Relaxed structures: amorphous Hf42Si30Al28 oxynitride with 14% N

A learned potential made each cell by melting and quenching, and DFT then relaxed it at 0 K.

A cell of the glass, with its volume free (Al11Hf15N9O55Si11), relaxed in r2SCAN+rVV10:
101
Lattice="10.602 0 0 0 10.602 0 0 0 10.602" pbc="T T T"
N 6.059 2.187 0.03
Si 1.911 3.445 0.232
Si 6.175 3.819 0.467
Al 8.835 6.293 0.491
Hf 5.403 6.935 0.451
N 7.831 9.807 0.74
Hf 7.835 1.312 0.834
O 10.204 7.358 0.861
Al 0.405 8.977 0.995
O 3.025 2.559 1.175
O 7.538 3.646 1.383
N 1.005 4.216 1.404
O 7.283 6.58 1.42
O 1.537 10.552 1.419
O 5.191 4.634 1.562
O 1.818 8.048 1.698
O 9.723 1.679 1.842
Hf 0.819 6.163 1.999
O 4.612 8.086 1.959
O 9.465 5.298 2.103
O 9.912 9.416 2.432
O 3.061 6.137 2.519
Si 3.179 7.778 2.579
Al 8.066 9.623 2.552
Hf 10.21 3.401 2.719
O 7.445 0.736 2.839
Si 2.909 2.493 2.867
Hf 7.385 5.179 2.876
Hf 0.35 0.409 3.041
Al 4.263 4.934 3.032
O 1.35 2.125 3.185
O 3.954 1.313 3.315
O 8.251 3.522 3.795
N 3.144 3.818 3.849
O 5.698 5.075 4.013
O 0.867 6.562 3.99
O 7.735 8.81 4.029
O 2.91 8.305 4.108
Al 7.678 1.852 4.174
O 9.536 1.344 4.321
N 8.362 6.222 4.401
O 0.152 4.123 4.627
Si 4.682 0.979 4.747
O 4.932 10.009 4.83
O 1.083 10.184 4.786
O 6.065 1.861 5.004
Si 7.55 7.563 5.017
Hf 2.051 4.897 5.232
O 5.942 7.255 5.187
Hf 1.059 8.101 5.259
Hf 8.999 4.716 5.546
O 3.7 6.14 5.559
Hf 4.359 8.354 5.725
Al 5.405 5.455 5.805
O 3.462 1.308 5.926
Si 9.466 1.269 5.959
O 8.382 2.517 6.114
O 8.631 10.572 6.23
Al 1.918 0.244 6.294
O 7.085 4.763 6.273
O 0.354 1.422 6.571
O 4.951 3.787 6.564
O 1.305 6.488 6.583
O 7.919 7.774 6.614
O 2.432 9.015 6.576
Al 6.664 2.948 6.856
N 2.004 3.74 7.003
O 10.505 8.765 6.955
Al 3.62 2.775 7.061
Al 8.777 9.174 7.203
O 9.423 5.589 7.312
O 4.888 9.145 7.455
O 5.473 6.138 7.591
O 6.081 1.58 7.835
O 1.987 0.637 8.085
Al 1.086 2.281 8.056
Hf 0.712 5.257 8.143
Hf 7.422 5.8 8.24
O 10.32 3.381 8.309
O 7.653 3.683 8.31
Hf 1.338 8.518 8.42
O 8.204 9.678 8.723
Hf 4.267 4.999 8.837
N 3.978 2.864 8.889
Si 4.668 9.336 9.021
Si 5.235 1.8 9.203
Si 8.965 3.434 9.231
O 0.879 6.873 9.229
O 3.083 9.044 9.427
O 4.48 0.321 9.579
O 2.119 4.548 9.639
O 8.113 7.285 9.687
O 1.322 2.146 9.941
O 9.093 4.928 9.921
N 6.09 5.06 9.865
N 5.857 8.53 9.872
Si 7.544 8.895 9.944
O 0.651 9.643 9.923
O 8.933 2.032 9.951
O 3.803 6.467 10.058
Hf 2.333 0.37 10.185

A cell of the glass, with its volume free (Al9Hf16N9O54Si11), relaxed in r2SCAN+rVV10:
99
Lattice="10.64 0 0 0 10.64 0 0 0 10.64" pbc="T T T"
O 2.863 4.276 0.046
O 6.025 7.648 0.005
Hf 7.484 3.717 0.127
O 0.81 8.108 0.056
O 8.865 7.779 0.345
O 0.351 2.943 0.776
Hf 7.48 0.712 0.948
O 6.987 5.357 0.909
O 10.535 5.803 0.982
O 5.454 0.821 1.059
O 2.944 1.592 1.05
Hf 2.612 8.271 1.101
O 4.257 6.157 1.265
Al 5.978 6.623 1.441
Si 3.548 4.729 1.463
O 4.404 9.007 1.505
O 4.65 3.498 1.569
Al 0.543 4.416 1.685
Hf 1.112 1.082 1.765
N 7.829 2.584 1.815
O 1.682 9.847 1.803
O 8 10 2.234
N 2.171 4.869 2.521
Hf 4.348 1.682 2.565
O 6.306 7.471 2.873
O 10.031 0.843 2.997
O 3.081 7.497 3.131
O 10.475 3.787 3.22
O 0.689 7.094 3.46
Si 8.887 10.388 3.518
Hf 8.764 2.7 3.571
Si 2.089 6.266 3.552
Hf 4.922 8.5 3.648
N 2.39 1.767 3.723
N 4.456 0 3.828
O 4.739 5.015 4.008
O 9.485 9.032 4.14
O 5.493 2.445 4.242
O 7.947 0.832 4.411
N 7.524 4.156 4.503
O 9.211 6.327 4.477
Si 10.193 7.606 4.522
Hf 1.437 3.411 4.564
Si 3.001 0.406 4.67
Si 5.834 4.019 4.658
O 6.381 9.302 4.886
O 1.882 9.931 4.929
O 2.329 5.518 4.996
O 10.312 2.494 5.347
Hf 5.977 0.658 5.408
Si 8.352 5.329 5.416
O 4.82 7.378 5.459
Al 4.087 5.716 5.643
O 0.183 7.874 5.98
O 3.802 0.641 6.145
O 5.359 4.465 6.223
O 7.515 6.413 6.329
O 2.061 3.026 6.37
Al 1.297 9.126 6.352
Hf 6.419 8.17 6.564
N 9.228 4.488 6.662
Si 9.611 2.813 6.794
O 5.955 2.106 7.04
O 6.645 10.202 7.09
O 8.469 1.783 7.188
O 3.484 6.014 7.344
O 2.722 8.587 7.258
O 1.154 10.371 7.631
Al 5.692 3.724 7.832
Si 1.653 2.972 7.937
Hf 3.216 0.117 8.019
O 0.03 2.477 8.093
Si 3.534 7.466 8.086
Hf 8.728 5.635 8.273
N 5.103 8.064 8.25
Hf 7.086 1.029 8.444
O 1.465 4.454 8.486
O 7.658 7.545 8.478
O 4.216 3.959 8.722
O 6.655 5.13 8.7
N 2.536 1.836 8.814
O 9.537 9.509 8.856
O 4.844 0.585 9.096
Al 2.924 5.15 9.061
O 10.223 6.585 9.064
Al 6.164 6.813 9.139
Hf 0.643 9.81 9.503
O 6.163 2.688 9.576
O 9.095 4.102 9.616
O 3.007 6.894 9.559
Al 8.228 8.742 9.686
Al 10.115 2.435 9.927
O 2.947 9.553 9.876
O 8.488 1.678 9.999
N 7.061 10.106 9.97
Hf 4.056 2.42 10.114
Hf 5.129 9.521 10.326
O 0.231 0.757 10.543
Si 10.222 6.999 10.638

A cell of the glass, with its volume free (Al11Hf15N9O55Si11), relaxed in r2SCAN+rVV10:
101
Lattice="10.9137 0 0 0 10.9137 0 0 0 10.9137" pbc="T T T"
O 7.283 2.646 0.243
O 10.014 8.145 0.261
O 1.087 4.083 0.356
O 6.989 0.298 0.747
Si 0.617 7.872 0.779
Al 8.644 10.005 0.765
Al 0.144 0.08 0.918
Hf 4.518 7.042 0.968
O 1.081 1.502 1.111
O 3.117 5.334 1.062
Si 2.904 9.51 1.17
N 9.643 3.002 1.307
O 8.217 5.685 1.279
N 1.166 9.442 1.328
Si 0.398 2.916 1.366
O 8.022 8.522 1.698
O 0.692 6.684 1.842
N 3.856 10.701 1.868
Al 5.682 10.688 1.919
Al 1.635 5.223 1.999
N 9.558 0.031 2.133
O 5.824 6.131 2.231
O 3.26 8.164 2.218
Hf 8.172 1.935 2.315
Si 7.177 5.246 2.496
O 7.121 3.668 2.613
O 0.979 3.692 2.713
O 5.751 9.167 2.877
O 6.446 0.832 3.134
Hf 7.297 8.018 3.541
Hf 10.484 9.708 3.58
O 2.269 5.474 3.676
Hf 3.762 9.628 3.727
O 7.725 5.945 3.885
O 1.852 10.251 4.097
O 8.837 8.928 4.317
O 8.276 2.087 4.465
O 1.926 1.916 4.561
Al 2.114 6.928 4.575
Hf 1.495 3.784 4.722
N 10.532 0.227 4.924
O 0.575 7.802 4.901
O 3.433 7.975 4.853
Si 1.282 0.523 5.113
Hf 6.4 0.759 5.121
O 10.55 3.553 5.222
O 6.26 7.455 5.243
O 4.998 10.22 5.225
O 5.442 4.627 5.445
Al 6.857 5.646 5.538
Si 9.048 3.047 5.574
O 5.149 2.048 5.832
O 8.177 4.31 6.053
O 1.537 5.889 6.115
O 3.084 3.924 6.239
Al 9.406 0.158 6.31
Si 4.719 3.517 6.317
O 7.647 10.694 6.345
Si 0.336 7.081 6.381
Hf 4.806 8.383 6.457
O 1.617 0.391 6.645
O 9.902 6.292 6.575
O 9.253 1.912 6.803
Al 2.799 5.367 7.315
O 6.864 5.949 7.3
N 3.89 6.803 7.478
O 3.512 9.534 7.646
O 0.911 7.87 7.675
O 9.783 10.098 7.715
O 4.888 3.507 7.97
Hf 8.686 5.577 8.018
Al 2.479 0.015 8.053
N 6.024 8.519 8.074
Hf 7.778 9.431 8.286
O 3.149 1.51 8.605
Al 9.238 2.117 8.566
N 8.853 7.682 8.741
O 8.339 3.595 8.794
Hf 5.739 6.678 8.839
O 2.086 4.801 8.957
Hf 2.799 8.108 8.954
Si 4.318 2.435 9.116
O 10.816 2.56 9.118
O 8.008 0.922 9.168
Hf 10.657 8.981 9.187
O 1.57 9.92 9.186
Al 0.522 4.088 9.583
O 5.471 1.424 9.665
O 10.072 5.196 9.704
O 7.406 5.669 9.794
N 4.009 6.311 9.974
O 1.245 7.516 10.22
O 7.761 9.404 10.247
Si 6.926 1.316 10.311
O 3.892 3.449 10.325
Si 3.192 4.907 10.35
O 10.057 10.546 10.475
Hf 8.579 4.175 10.79
Hf 8.096 7.398 10.788
O 6.069 7.559 10.783
O 3.58 8.826 10.752

A cell of the glass, with its volume free (Al11Hf16N9O57Si11), relaxed in r2SCAN+rVV10:
104
Lattice="11.0034 0 0 0 11.0034 0 0 0 11.0034" pbc="T T T"
O 0.375 1.257 0.103
O 4.018 4.463 0.093
Al 6.862 9.652 0.29
O 0.896 7.727 0.415
Si 1.811 0.753 0.64
O 5.211 9.23 0.588
Si 0.352 9.25 0.696
N 1.811 10.057 0.656
O 5.637 2.166 0.808
O 1.798 5.314 0.806
Al 4.403 6.073 0.813
O 8.018 8.373 0.846
O 8.355 2.317 0.988
Hf 7.993 6.394 1.017
Hf 3.855 2.766 1.159
O 6.105 6.31 1.194
O 10.222 5.929 1.371
Si 0.825 6.41 1.369
Hf 6.751 3.58 1.574
O 7.503 10.645 1.607
O 3.729 7.455 1.767
N 10.696 3.348 1.893
Al 8.125 1.132 2.213
N 2.03 1.379 2.246
O 10.635 9.073 2.199
O 8.296 4.698 2.352
O 5.042 4.312 2.499
Si 9.927 4.666 2.517
O 4.239 10.739 2.537
Hf 8.501 9.14 2.693
Al 1.027 2.746 2.936
O 1.136 6.761 2.932
Hf 4.535 8.851 2.937
O 8.365 7.059 2.965
O 9.402 0.289 3.122
Si 3.269 0.781 3.284
O 4.177 2.165 3.273
O 7.273 2.204 3.313
O 2.133 4.043 3.448
O 6.622 8.934 3.521
O 2.624 9.015 3.647
Hf 0.84 8.641 3.935
N 10.336 5.164 4.11
Hf 4.113 3.911 4.301
O 0.048 2.111 4.385
Al 1.45 5.551 4.426
Si 10.194 0.695 4.52
Al 9.195 6.588 4.491
O 9.257 8.457 4.65
O 2.824 0.432 4.768
O 3.351 5.827 4.769
O 4.716 8.121 4.907
O 0.013 10.333 4.928
Hf 7.134 2.118 5.318
O 6.023 3.856 5.298
Hf 6.765 7.937 5.33
O 0.913 7.175 5.355
O 5.561 0.892 5.496
N 9.019 0.855 5.715
Hf 10.441 3.712 5.706
O 1.314 4.354 5.849
Si 4.095 6.868 5.792
O 3.471 2.809 5.902
N 8.128 6.351 5.992
Al 3.808 1.056 6.053
O 5.581 6.323 6.219
O 8.434 3.439 6.273
Al 6.849 4.986 6.442
Hf 9.275 9.733 6.351
N 7.245 9.441 6.522
Al 6.129 10.852 6.901
O 3.177 7.277 6.997
Al 2.059 2.995 7.085
O 4.379 10.551 7.127
O 10.118 8.078 7.327
O 10.355 5.256 7.416
Hf 1.248 7.708 7.354
O 2.604 1.126 7.524
O 7.082 1.257 7.472
N 0.047 2.695 7.474
O 1.713 9.624 7.453
Al 9.175 6.604 7.563
Hf 9.006 1.725 7.846
Si 2.932 10.566 7.975
O 6.729 4.609 8.146
O 9.609 10.628 8.119
O 2.638 4.024 8.341
Si 10.61 4.018 8.497
O 1.297 6.686 8.968
N 9.073 3.53 9.104
O 8.502 6.254 9.183
Si 7.851 4.722 9.277
O 3.38 9.966 9.391
Si 9.159 10.507 9.7
Hf 2.366 5.227 9.809
O 7.636 9.996 9.786
O 9.162 1.121 9.864
O 0.406 4.145 9.909
O 3.708 6.864 10.295
O 10.2 9.686 10.633
O 2.982 1.548 10.845
O 7.446 4.629 10.864
Hf 3.391 8.751 10.923
Hf 10.095 2.694 10.998

A cell of the glass, with its volume free (Al9Hf16N9O54Si11), relaxed in r2SCAN+rVV10:
99
Lattice="10.5559 0 0 0 10.5559 0 0 0 10.5559" pbc="T T T"
O 6.194 4.748 0.085
O 8.69 5.719 0.192
O 0.691 10.081 0.172
O 5.178 9.018 0.346
O 7.668 9.531 0.377
O 6.285 1.05 0.738
Si 4.99 3.869 0.672
Hf 8.603 7.855 0.698
Hf 1.941 3.505 0.856
O 10.509 3.588 0.873
Al 4.05 7.822 0.982
Si 1.121 8.7 0.958
O 3.685 4.744 1.182
Al 9.34 4.698 1.485
Al 6.228 9.951 1.481
N 9.001 1.257 1.626
O 2.588 8.594 1.694
N 10.356 8.106 1.786
O 5.402 3.206 2.071
O 7.421 7.188 2.166
O 8.063 3.851 2.311
Hf 7.048 2.038 2.466
O 4.441 6.912 2.464
O 0.74 0.392 2.841
O 4.771 9.751 2.756
O 9.919 5.573 2.942
O 7.178 10.437 2.926
O 2.189 3.634 3.008
Si 9.83 1.08 3.056
Hf 3.531 5.166 3.202
O 10.176 2.617 3.538
O 2.117 6.543 3.526
O 3.058 0.857 3.641
Hf 0.197 7.357 3.712
Si 7.469 7.117 3.8
Hf 3.517 8.235 3.787
Si 4.53 0.298 3.946
O 8.768 8.175 4.115
Si 1.647 0.214 4.183
O 5.549 1.492 4.152
Hf 8.801 4.19 4.214
Al 1.151 2.983 4.276
Al 7.917 9.753 4.344
O 6.311 8.141 4.382
O 9.328 0.324 4.5
O 7.643 2.569 4.468
N 1.729 9.121 4.62
N 7.514 5.689 4.657
O 4.162 4.768 5.035
O 0.479 4.301 5.152
O 4.347 9.817 5.247
N 1.256 1.468 5.363
O 10.482 6.787 5.632
N 3.803 7.376 5.642
O 7.016 10.248 5.828
Hf 6.526 1.783 6.02
Si 4.3 5.864 6.228
Si 10.55 5.351 6.261
Hf 5.866 8.497 6.324
O 4.185 1.676 6.597
O 9.054 4.671 6.552
Al 7.382 5.608 6.567
Hf 2.724 8.976 6.644
Hf 9.999 0.693 6.736
O 6.135 3.692 6.741
O 5.77 6.366 6.743
Al 2.429 1.468 6.804
O 8.489 2.045 6.884
O 7.816 7.417 6.886
O 9.557 9.295 6.946
O 0.963 5.226 7.541
N 1.571 10.543 7.509
O 3.724 5.24 7.645
O 1.593 7.806 7.688
O 2.406 2.934 7.793
Si 8.415 8.53 7.878
O 4.484 8.751 7.884
Hf 4.638 3.081 7.982
Al 8.669 3.347 8.142
O 6.129 1.541 8.211
O 6.981 9.285 8.333
O 10.434 3.024 8.443
O 7.678 4.895 8.435
Si 1.256 3.869 8.48
Hf 0.454 9.329 8.839
N 9.521 0.347 8.879
Hf 2.452 6.428 8.953
O 9.317 8.037 9.158
Al 5.484 8.229 9.331
Hf 7.387 0.709 9.564
O 8.296 2.526 9.724
O 6.827 7.096 9.717
N 1.802 4.73 9.798
Si 7.304 5.567 9.859
O 4.079 7.047 9.947
O 4.378 3.037 9.985
O 1.399 7.806 10.139
Hf 10.181 1.583 10.512
O 1.643 1.877 10.5

A cell of the glass, with its volume free (Al11Hf15N9O55Si11), relaxed in r2SCAN+rVV10:
101
Lattice="10.6689 0 0 0 10.6689 0 0 0 10.6689" pbc="T T T"
O 7.009 9.811 0.053
N 9.165 1.325 0.415
N 6.418 1.761 0.354
O 9.499 5.721 0.363
O 9.055 8.386 0.49
O 3.379 4.214 0.553
O 4.598 10.601 1.047
O 0.233 3.531 1.118
Al 5.004 5.204 1.236
O 6.89 5.74 1.202
O 1.707 1.45 1.35
Si 7.859 1.894 1.354
Al 10.619 1.467 1.62
O 4.465 6.81 1.617
O 2.083 9.459 1.654
Hf 2.146 3.418 1.838
O 8.084 3.422 1.842
Hf 8.318 9.673 1.876
O 10.313 10.323 2.168
Hf 3.316 0.193 2.457
O 5.403 4.24 2.699
O 6.469 9.26 2.683
Si 0.924 9.497 2.708
N 7.787 0.909 2.769
O 3.241 2.299 3.043
Hf 7.51 4.721 3.225
O 1.564 4.846 3.214
Hf 5.12 7.782 3.183
O 8.564 6.332 3.278
O 0.573 8.044 3.36
N 10.609 2.129 3.508
O 3.798 9.086 3.499
Al 6.489 0.015 3.75
O 4.966 0.786 3.793
O 8.715 8.975 3.801
O 1.569 10.569 3.914
Hf 4.939 2.775 4.009
Al 9.659 7.416 4.074
O 4.052 6.364 4.283
Hf 2.054 6.716 4.291
O 6.884 2.882 4.523
O 9.073 3.978 4.527
Si 0.745 1.14 4.607
Hf 8.699 1.894 4.596
Hf 0.419 4.149 4.808
O 6.65 7.795 4.884
O 0.032 6.201 4.971
O 6.14 5.169 5.411
Si 7.856 8.868 5.409
N 7.365 10.545 5.417
O 1.505 2.301 5.525
O 10.28 0.535 5.62
O 3.951 3.338 5.591
O 2.177 5.198 5.681
O 2.469 7.888 5.818
O 9.241 7.931 5.812
Hf 4.14 5.37 6.084
Al 6.622 6.807 6.395
N 8.329 2.122 6.713
Al 2.819 2.526 6.673
Si 7.143 0.871 6.825
Hf 6.834 3.693 6.887
O 10.589 4.459 6.903
N 5.721 1.744 6.992
O 4.974 7.004 7.017
O 7.855 5.656 7.116
Hf 9.802 6.355 7.06
O 7.312 8.471 7.113
O 1.345 9.777 7.168
Si 2.011 8.365 7.276
Al 0.077 0.19 7.367
O 3.21 1.051 7.461
O 5.024 4.429 7.73
O 0.984 7.126 7.798
O 0.193 1.8 8.125
O 2.439 3.575 8.067
Si 4.631 1.204 8.155
O 7.399 0.281 8.34
Al 0.65 3.586 8.265
O 3.064 8.243 8.54
O 9.619 10.181 8.538
Al 4.581 7.281 8.697
Hf 8.937 1.746 8.991
N 7.4 3.48 9.013
N 9.085 7.099 8.953
Hf 7.987 9.009 8.968
Al 3.82 4.21 9.217
O 3.482 5.97 9.236
O 5.025 10.666 9.178
O 4.585 2.474 9.315
O 9.861 3.59 9.402
Al 1.855 6.682 9.356
O 6.223 7.242 9.411
O 1.025 5.033 9.632
Si 6.081 2.993 9.919
Hf 7.398 5.694 9.977
O 5.521 4.52 10.288
Si 9.943 7.267 10.414
Si 5.741 0.182 10.649
Si 10.476 4.482 10.592
O 0.846 7.46 10.551
